Relaxed point defects in YBiO3 (R3c)

Each is one defect in a periodic cell, named by the atoms that it adds and removes. Nearby atoms may have rearranged, and its site needn't be the most stable one. Unless it was free, the lattice is the bulk crystal's, which may come from another functional.

Ca in place of one Y atom (Bi12CaO36Y11, charge +1), loosely relaxed in r2SCAN:
60
Lattice="6.0545 -6.9911 -5.0082 -3.0273 8.7389 -5.0082 6.0545 6.9911 5.0082" pbc="T T T"
O 2.26 3.32 -8.412
Bi 3.03 1.712 -6.885
O 4.369 -0.233 -5.943
O 6.666 1.505 -5.888
O 4.077 4.005 -5.909
O 1.384 4.97 -5.896
O 7.466 5.048 -5.865
O 3.583 6.838 -5.912
Y 6.068 3.503 -5.077
Bi 6.05 -0.044 -4.361
Bi 2.998 5.283 -4.384
O 8.087 -3.058 -3.415
O 4.669 -1.987 -3.441
O 2.412 -0.207 -3.355
O 8.393 -0.205 -3.354
O 5.095 2.187 -3.355
O -0.601 4.98 -3.404
O 1.995 7.442 -3.406
O 4.67 8.484 -3.354
O -1.31 8.609 -3.413
O 1.659 3.265 -3.333
O 7.665 3.308 -3.339
O 5.413 4.992 -3.348
O 8.096 7.381 -3.318
O 2.383 10.241 -3.297
Y 6.065 -3.464 -2.563
Y 0.009 6.967 -2.564
Y 3.068 1.737 -2.486
Y 9.053 1.763 -2.489
Y 6.045 6.967 -2.486
Bi 6.055 3.508 -1.886
Bi 3.014 -1.77 -1.813
Bi 9.033 -1.741 -1.791
Bi 0.078 3.533 -1.788
Bi 3.026 8.748 -1.808
O 7.082 1.886 -0.959
O 4.143 3.426 -0.947
O 6.937 5.229 -0.941
O 1.035 5.627 -0.9
O 4.056 10.861 -0.879
O 3.758 13.714 -0.888
O 9.828 0.412 -0.828
O 3.986 0.462 -0.791
O 1.486 1.755 -0.818
O 9.743 3.224 -0.809
O 4.458 6.802 -0.781
O 6.789 8.395 -0.814
Y 6.032 0.068 -0.005
Y 3.086 5.23 0.002
Y 9.054 5.206 -0.025
Y 6.073 10.433 -0.02
Bi 3.076 12.288 0.649
Bi 2.96 1.607 0.809
Bi 9.231 1.772 0.805
Bi 5.968 7.046 0.818
O 5.069 9.012 1.637
O 8.103 3.944 1.677
O 4.654 5.115 1.724
Y 6.058 3.5 2.458
Ca 6.018 7.017 4.892

Ca in place of one Y atom (Bi12CaO36Y11, atomic moments summing to 0.9 μB), loosely relaxed in r2SCAN:
60
Lattice="6.0545 -6.9911 -5.0082 -3.0273 8.7389 -5.0082 6.0545 6.9911 5.0082" pbc="T T T"
O 2.284 3.312 -8.382
Bi 3.037 1.748 -6.922
O 4.403 -0.224 -5.893
O 6.698 1.526 -5.861
O 4.067 3.98 -5.88
O 1.38 5.003 -5.874
O 3.625 6.809 -5.89
O 7.454 5.039 -5.85
Y 6.067 3.5 -5.027
Bi 3.015 5.261 -4.359
Bi 6.055 -0.018 -4.348
O 8.06 -3.06 -3.404
O 4.671 -1.971 -3.402
O 2.387 -0.216 -3.357
O 8.429 -0.211 -3.362
O 5.077 2.164 -3.351
O 1.658 3.277 -3.36
O -0.612 5.023 -3.396
O 2.008 7.431 -3.379
O 4.676 8.493 -3.369
O -1.319 8.602 -3.381
O 7.678 3.291 -3.33
O 5.408 5 -3.336
O 8.096 7.376 -3.335
O 2.397 10.25 -3.324
Y 6.047 -3.48 -2.54
Y 3.044 1.739 -2.513
Y 9.082 1.758 -2.511
Y 0.007 6.995 -2.537
Y 6.059 6.974 -2.512
Bi 2.997 -1.767 -1.813
Bi 9.063 -1.741 -1.817
Bi 0.042 3.509 -1.82
Bi 6.052 3.483 -1.827
Bi 3.039 8.743 -1.822
O 9.907 0.403 -0.86
O 1.446 1.701 -0.857
O 7.282 1.689 -0.893
O 3.87 3.33 -0.897
O 7.002 5.509 -0.865
O 1.026 5.656 -0.892
O 4.049 10.869 -0.872
O 3.751 13.71 -0.882
O 4.006 0.446 -0.83
O 9.732 3.252 -0.833
O 4.43 6.77 -0.833
O 6.726 8.451 -0.837
Y 6.029 0.022 -0.004
Y 3.043 5.238 -0.009
Y 9.086 5.226 -0.012
Y 6.063 10.451 -0.018
Bi 2.978 1.698 0.72
Bi 9.15 1.742 0.717
Bi 6.023 6.985 0.721
Bi 3.073 12.287 0.66
O 5.069 9.104 1.647
O 8.081 3.937 1.659
O 4.662 5.044 1.677
Y 6.056 3.487 2.491
Ca 6.035 7.013 4.912

Ca in place of one Y atom (Bi26CaO78Y25, charge -1), relaxed in r2SCAN:
130
Lattice="12.109 -3.4956 5.0082 9.0818 1.7478 -10.0164 3.0273 8.7389 10.0164" pbc="T T T"
O 10.767 1.564 -8.36
Bi 9.078 1.747 -6.929
O 16.487 -0.198 -5.881
O 6.656 1.516 -5.865
O 10.092 3.959 -5.867
O 12.747 1.514 -5.849
Y 12.094 3.483 -5.025
Bi 18.194 -0.051 -4.343
Bi 12.099 -0.008 -4.328
O 8.444 -0.223 -3.36
O 14.511 -0.226 -3.354
O 20.503 -0.196 -3.353
O 5.051 2.188 -3.357
O 11.094 2.171 -3.368
O 7.697 3.282 -3.37
O 13.745 3.266 -3.358
O 11.473 5.009 -3.356
O 17.153 2.204 -3.345
Y 9.075 1.749 -2.53
Y 15.142 1.741 -2.522
Y 12.108 6.979 -2.522
Bi 15.138 -1.755 -1.824
Bi 6.044 3.499 -1.82
Bi 12.114 3.492 -1.82
Bi 18.155 3.504 -1.821
O 10.085 0.436 -0.86
O 7.435 1.523 -0.861
O 13.504 1.524 -0.855
O 9.698 3.282 -0.862
O 15.766 3.272 -0.853
O 13.107 5.627 -0.872
O 12.823 8.44 -0.881
O 4.007 0.439 -0.85
O 16.149 0.434 -0.849
O 19.542 1.549 -0.846
O 10.474 6.789 -0.845
Y 6.032 0.012 -0.012
Y 12.104 0.005 -0.013
Y 18.174 -0.006 -0.018
Y 15.122 5.236 -0.022
Y 9.086 5.251 -0.014
Bi 2.97 1.746 0.666
Bi 15.138 1.739 0.682
Bi 9.078 1.751 0.674
Bi 21.184 1.756 0.679
Bi 12.127 7.035 0.668
O 7.69 -0.21 1.644
O 13.75 -0.207 1.636
O 11.471 1.536 1.629
O 8.054 3.928 1.642
O 20.172 3.935 1.632
O 4.658 5.026 1.649
O 16.771 5.019 1.649
O 14.516 6.775 1.642
O 5.049 -1.315 1.653
O 11.104 -1.318 1.657
O 5.425 1.523 1.651
O 17.533 1.53 1.652
O 14.125 3.931 1.651
O 10.694 5.006 1.66
O 8.438 6.76 1.658
O 11.104 9.113 1.657
Y 9.069 -1.749 2.483
Y 15.134 -1.74 2.484
Y 6.037 3.485 2.483
Y 12.101 3.49 2.48
Y 18.17 3.499 2.484
Y 9.084 8.723 2.493
Y 15.139 8.745 2.49
Bi 6.057 -0.007 3.191
Bi 12.123 -0.021 3.195
Bi 9.069 5.225 3.186
Bi 15.133 5.246 3.18
Bi 21.196 5.27 3.197
O 13.51 -1.85 4.123
O 15.804 -0.194 4.131
O 6.665 5.017 4.15
O 22.093 7.388 4.123
O 9.721 -0.24 4.162
O 7.07 2.186 4.151
O 13.121 2.19 4.152
O 19.173 2.197 4.157
O 4.407 3.263 4.156
O 10.468 3.263 4.155
O 16.523 3.284 4.156
O 12.729 5.025 4.152
O 18.787 5.029 4.156
O 10.07 7.409 4.166
O 16.145 7.418 4.156
O 7.425 8.514 4.156
O 13.509 8.498 4.154
Y 9.081 1.728 4.998
Y 15.14 1.746 4.986
Y 6.046 6.982 4.999
Y 12.099 6.994 4.987
Y 18.163 6.999 4.99
Bi 6.05 3.489 5.685
Bi 12.107 3.494 5.684
Bi 18.161 3.501 5.689
Bi 9.065 8.731 5.688
O 14.108 0.452 6.648
O 7.688 6.77 6.638
O 10.717 1.542 6.663
O 8.448 3.283 6.651
O 14.505 3.28 6.662
O 5.045 5.666 6.65
O 11.091 5.681 6.658
O 17.146 5.681 6.664
O 19.798 6.749 6.654
O 13.733 6.764 6.662
O 5.402 8.518 6.667
Y 12.093 0.002 7.498
Y 15.129 5.245 7.509
Y 9.065 5.253 7.488
Bi 15.123 1.744 8.189
Bi 6.02 6.985 8.206
Bi 12.094 6.99 8.192
O 12.739 1.542 9.16
O 10.087 3.947 9.156
O 16.132 3.928 9.169
O 7.43 5.016 9.156
O 13.488 5.032 9.169
O 9.691 6.781 9.16
O 15.766 6.773 9.168
Y 12.098 3.499 10.007
Bi 9.072 5.245 10.69
Bi 15.131 5.244 10.707
O 13.75 3.288 11.676
O 11.459 5.026 11.656
Ca 15.136 5.24 14.943
